Relaxed crystal structures

ScSF (P4/nmm), relaxed in r2SCAN:
{"group": "P4/nmm", "origin": 2, "cell": {"a": 3.541, "c": 6.576}, "sites": [["Sc", "2c", 0.25, 0.25, 0.224], ["S", "2c", 0.25, 0.25, 0.6388], ["F", "2a", 0.75, 0.25, 0]]}

Y3S2F5 (R-3m), relaxed in r2SCAN:
{"group": "R-3m", "cell": {"a": 3.979, "c": 38.434}, "sites": [["Y", "3a", 0, 0, 0], ["Y", "6c", 0, 0, 0.4437], ["S", "6c", 0, 0, 0.3716], ["F", "3b", 0, 0, 0.5], ["F", "6c", 0, 0, 0.1008], ["F", "6c", 0, 0, 0.2117]]}
